Relaxed structures from a DFT study of HCOOH adsorbed on Ni(111)

They can include metastable forms and reference structures, such as a clean host or a free molecule. Learned potentials proposed many of the starting structures, and made any amorphous part.

A slab (CH2Ni64O2, net moment 39.5 μB), relaxed in rev-vdW-DF2 with the first 32 atoms held:
69
Lattice="9.8909 0 0 -4.9455 8.5658 0 0 0 22.5" pbc="T T F"
Ni 0 0 6
Ni 2.473 0 6
Ni 4.946 0 6
Ni 7.418 0 6
Ni -1.236 2.141 6
Ni 1.236 2.141 6
Ni 3.709 2.141 6
Ni 6.182 2.141 6
Ni -2.473 4.283 6
Ni 0 4.283 6
Ni 2.473 4.283 6
Ni 4.946 4.283 6
Ni -3.709 6.424 6
Ni -1.236 6.424 6
Ni 1.236 6.424 6
Ni 3.709 6.424 6
Ni 0 1.428 8.019
Ni 2.473 1.428 8.019
Ni 4.946 1.428 8.019
Ni 7.418 1.428 8.019
Ni -1.236 3.569 8.019
Ni 1.236 3.569 8.019
Ni 3.709 3.569 8.019
Ni 6.182 3.569 8.019
Ni -2.473 5.71 8.019
Ni 0 5.71 8.019
Ni 2.473 5.71 8.019
Ni 4.946 5.71 8.019
Ni -3.709 7.852 8.019
Ni -1.236 7.852 8.019
Ni 1.236 7.852 8.019
Ni 3.709 7.852 8.019
Ni 6.184 0.713 10.027
Ni 8.661 0.714 10.024
Ni 0.003 2.851 10.024
Ni 2.478 2.853 10.023
Ni 4.95 2.851 10.028
Ni 7.423 2.853 10.03
Ni -1.234 4.996 10.027
Ni 1.24 4.994 10.031
Ni 3.714 4.995 10.032
Ni 6.188 4.996 10.029
Ni 0.003 7.137 10.027
Ni 2.477 7.137 10.031
Ni 4.95 7.135 10.024
Ni 1.255 0.704 10.057
Ni 3.7 0.705 10.059
Ni -2.469 7.151 10.06
Ni 7.424 0 12.028
Ni -1.233 2.14 12.029
Ni 6.188 2.142 12.027
Ni 1.231 2.16 12.008
Ni 3.718 2.16 12.015
Ni -2.47 4.279 12.027
Ni 0.003 4.279 12.028
Ni 2.476 4.285 12.028
Ni 4.95 4.281 12.03
Ni -1.22 6.405 12.014
Ni 1.245 6.42 12.028
Ni 3.71 6.422 12.028
Ni 6.171 6.409 12.016
Ni 0.026 8.562 12.014
Ni 4.928 8.563 12.009
Ni 2.468 0.004 12.195
H 0.597 1.105 13.998
O -2.272 8.465 14.177
O 0.833 0.979 14.982
C 1.963 0.325 15.093
H 2.258 0.168 16.143

A slab (CH2Ni64O2, net moment 39.1 μB), relaxed in rev-vdW-DF2 with the first 32 atoms held:
69
Lattice="9.8909 0 0 -4.9455 8.5658 0 0 0 22.5" pbc="T T F"
Ni 0 0 6
Ni 2.473 0 6
Ni 4.946 0 6
Ni 7.418 0 6
Ni -1.236 2.141 6
Ni 1.236 2.141 6
Ni 3.709 2.141 6
Ni 6.182 2.141 6
Ni -2.473 4.283 6
Ni 0 4.283 6
Ni 2.473 4.283 6
Ni 4.946 4.283 6
Ni -3.709 6.424 6
Ni -1.236 6.424 6
Ni 1.236 6.424 6
Ni 3.709 6.424 6
Ni 0 1.428 8.019
Ni 2.473 1.428 8.019
Ni 4.946 1.428 8.019
Ni 7.418 1.428 8.019
Ni -1.236 3.569 8.019
Ni 1.236 3.569 8.019
Ni 3.709 3.569 8.019
Ni 6.182 3.569 8.019
Ni -2.473 5.71 8.019
Ni 0 5.71 8.019
Ni 2.473 5.71 8.019
Ni 4.946 5.71 8.019
Ni -3.709 7.852 8.019
Ni -1.236 7.852 8.019
Ni 1.236 7.852 8.019
Ni 3.709 7.852 8.019
Ni 3.712 0.708 10.023
Ni 6.189 0.709 10.03
Ni 8.663 0.71 10.024
Ni 0.009 2.862 10.043
Ni 2.473 2.855 10.039
Ni 4.951 2.856 10.023
Ni 7.423 2.858 10.02
Ni -1.228 4.991 10.034
Ni 1.237 4.986 10.045
Ni 6.184 4.998 10.024
Ni -2.472 7.137 10.024
Ni 0.002 7.131 10.023
Ni 2.478 7.132 10.026
Ni 4.949 7.137 10.029
Ni 1.241 0.736 10.065
Ni 3.693 4.982 10.066
Ni 3.771 2.106 11.999
Ni 6.199 2.134 12.024
Ni 8.64 2.123 11.993
Ni -2.473 4.283 12.022
Ni 4.976 4.279 12.024
Ni -3.704 6.423 12.025
Ni -1.236 6.426 12.021
Ni 1.244 6.445 12.004
Ni 3.721 6.428 12.029
Ni -2.454 8.544 12.025
Ni -4.942 8.559 12.033
Ni 0.016 8.554 12.027
Ni 2.484 8.559 12.031
Ni 1.263 2.112 12.108
Ni -0.046 4.309 12.128
Ni 2.514 4.279 12.103
O 1.635 3.359 13.645
C 0.5 3.979 14.025
H -0.38 2.319 14.414
H 0.622 4.975 14.475
O -0.397 3.248 14.743

A slab (CH2Ni64O2, net moment 39.6 μB), relaxed in rev-vdW-DF2 with the first 32 atoms held:
69
Lattice="9.8909 0 0 -4.9455 8.5658 0 0 0 22.5" pbc="T T F"
Ni 0 0 6
Ni 2.473 0 6
Ni 4.946 0 6
Ni 7.418 0 6
Ni -1.236 2.141 6
Ni 1.236 2.141 6
Ni 3.709 2.141 6
Ni 6.182 2.141 6
Ni -2.473 4.283 6
Ni 0 4.283 6
Ni 2.473 4.283 6
Ni 4.946 4.283 6
Ni -3.709 6.424 6
Ni -1.236 6.424 6
Ni 1.236 6.424 6
Ni 3.709 6.424 6
Ni 0 1.428 8.019
Ni 2.473 1.428 8.019
Ni 4.946 1.428 8.019
Ni 7.418 1.428 8.019
Ni -1.236 3.569 8.019
Ni 1.236 3.569 8.019
Ni 3.709 3.569 8.019
Ni 6.182 3.569 8.019
Ni -2.473 5.71 8.019
Ni 0 5.71 8.019
Ni 2.473 5.71 8.019
Ni 4.946 5.71 8.019
Ni -3.709 7.852 8.019
Ni -1.236 7.852 8.019
Ni 1.236 7.852 8.019
Ni 3.709 7.852 8.019
Ni 1.24 0.712 10.032
Ni 3.714 0.711 10.031
Ni 6.188 0.712 10.027
Ni 8.656 0.712 10.028
Ni 0.003 2.852 10.026
Ni 2.476 2.854 10.031
Ni 4.949 2.853 10.027
Ni 1.24 4.997 10.024
Ni 3.715 4.996 10.027
Ni -2.47 7.136 10.025
Ni 0.006 7.135 10.024
Ni 2.477 7.136 10.03
Ni 4.949 7.134 10.028
Ni 7.422 2.866 10.057
Ni -1.244 4.987 10.054
Ni 6.197 4.988 10.057
Ni 2.476 0.002 12.03
Ni -1.22 2.125 12.017
Ni 1.243 2.138 12.031
Ni 3.708 2.137 12.029
Ni 6.173 2.124 12.015
Ni 0.025 4.278 12.008
Ni 2.474 4.283 12.029
Ni 4.927 4.279 12.016
Ni -3.713 6.442 12.016
Ni -1.225 6.442 12.007
Ni 1.239 6.423 12.028
Ni 3.71 6.424 12.028
Ni -4.943 8.564 12.029
Ni 0.004 8.562 12.03
Ni 2.476 8.562 12.028
Ni -2.467 4.284 12.168
O 7.343 4.249 14.22
H -0.793 5.196 14.746
C -1.737 4.698 15.022
O -1.915 4.629 16.339
H 7.12 4.177 16.505

A slab (CH2Ni64O2, net moment 39.3 μB), relaxed in rev-vdW-DF2 with the first 32 atoms held:
69
Lattice="9.8909 0 0 -4.9455 8.5658 0 0 0 22.5" pbc="T T F"
Ni 0 0 6
Ni 2.473 0 6
Ni 4.946 0 6
Ni 7.418 0 6
Ni -1.236 2.141 6
Ni 1.236 2.141 6
Ni 3.709 2.141 6
Ni 6.182 2.141 6
Ni -2.473 4.283 6
Ni 0 4.283 6
Ni 2.473 4.283 6
Ni 4.946 4.283 6
Ni -3.709 6.424 6
Ni -1.236 6.424 6
Ni 1.236 6.424 6
Ni 3.709 6.424 6
Ni 0 1.428 8.019
Ni 2.473 1.428 8.019
Ni 4.946 1.428 8.019
Ni 7.418 1.428 8.019
Ni -1.236 3.569 8.019
Ni 1.236 3.569 8.019
Ni 3.709 3.569 8.019
Ni 6.182 3.569 8.019
Ni -2.473 5.71 8.019
Ni 0 5.71 8.019
Ni 2.473 5.71 8.019
Ni 4.946 5.71 8.019
Ni -3.709 7.852 8.019
Ni -1.236 7.852 8.019
Ni 1.236 7.852 8.019
Ni 3.709 7.852 8.019
Ni 1.241 0.708 10.028
Ni 3.711 0.707 10.03
Ni 6.184 0.703 10.022
Ni 7.426 2.849 10.034
Ni 0.001 2.855 10.036
Ni 2.473 2.856 10.023
Ni 4.946 2.854 10.022
Ni -1.234 4.987 10.039
Ni 1.241 4.997 10.016
Ni 3.714 5.002 10.02
Ni 6.197 4.985 10.047
Ni -0.009 7.121 10.05
Ni 2.478 7.143 10.021
Ni 4.952 7.142 10.024
Ni 8.661 0.743 10.073
Ni -2.455 7.122 10.058
Ni 0.002 0.002 12.034
Ni 1.259 2.121 12.011
Ni 3.698 2.131 12.026
Ni 6.128 2.1 11.998
Ni 2.489 4.281 12.017
Ni 4.909 4.279 12.018
Ni 1.273 6.43 12.009
Ni 3.713 6.43 12.024
Ni 6.157 6.428 12.015
Ni -2.475 8.56 12.031
Ni -0.004 8.556 12.023
Ni 2.469 8.56 12.027
Ni -1.243 2.151 12.145
Ni 0.077 4.297 12.051
Ni 7.33 4.251 12.052
Ni -1.232 6.412 12.123
O -1.666 3.483 13.671
C -0.624 4.326 13.832
O -1.042 5.681 14.137
H -1.959 5.631 14.487
H 0.131 4.004 14.57

A slab (CH2Ni64O2, net moment 39.1 μB), relaxed in rev-vdW-DF2 with the first 32 atoms held:
69
Lattice="9.8909 0 0 -4.9455 8.5658 0 0 0 22.5" pbc="T T F"
Ni 0 0 6
Ni 2.473 0 6
Ni 4.946 0 6
Ni 7.418 0 6
Ni -1.236 2.141 6
Ni 1.236 2.141 6
Ni 3.709 2.141 6
Ni 6.182 2.141 6
Ni -2.473 4.283 6
Ni 0 4.283 6
Ni 2.473 4.283 6
Ni 4.946 4.283 6
Ni -3.709 6.424 6
Ni -1.236 6.424 6
Ni 1.236 6.424 6
Ni 3.709 6.424 6
Ni 0 1.428 8.019
Ni 2.473 1.428 8.019
Ni 4.946 1.428 8.019
Ni 7.418 1.428 8.019
Ni -1.236 3.569 8.019
Ni 1.236 3.569 8.019
Ni 3.709 3.569 8.019
Ni 6.182 3.569 8.019
Ni -2.473 5.71 8.019
Ni 0 5.71 8.019
Ni 2.473 5.71 8.019
Ni 4.946 5.71 8.019
Ni -3.709 7.852 8.019
Ni -1.236 7.852 8.019
Ni 1.236 7.852 8.019
Ni 3.709 7.852 8.019
Ni 1.241 0.704 10.016
Ni 3.707 0.715 10.026
Ni 6.185 0.71 10.024
Ni 8.66 0.706 10.021
Ni -0.001 2.855 10.026
Ni 4.945 2.854 10.031
Ni 7.421 2.853 10.023
Ni 1.237 5.002 10.031
Ni 6.18 4.993 10.028
Ni -0.004 7.135 10.032
Ni 2.476 7.133 10.021
Ni 4.951 7.128 10.022
Ni 2.47 2.87 10.051
Ni -1.223 4.994 10.06
Ni 3.688 4.984 10.064
Ni -2.449 7.119 10.065
Ni 2.471 0.002 12.024
Ni 4.942 0.044 12.009
Ni 7.425 0.015 12.018
Ni 1.237 2.079 11.997
Ni 6.18 2.148 12.029
Ni 8.639 2.119 12.014
Ni 3.709 2.15 12.026
Ni -0.001 4.212 12.044
Ni 4.938 4.282 12.033
Ni 7.397 4.269 12.011
Ni 3.724 6.442 12.013
Ni 6.176 6.417 12.029
Ni 4.945 8.554 12.023
Ni -1.237 6.438 12.131
Ni 1.237 6.501 12.056
Ni 2.452 4.305 12.153
O 1.078 4.555 13.697
C 0.859 5.878 13.831
O -0.525 6.19 14.142
H -0.941 5.362 14.472
H 1.515 6.397 14.55
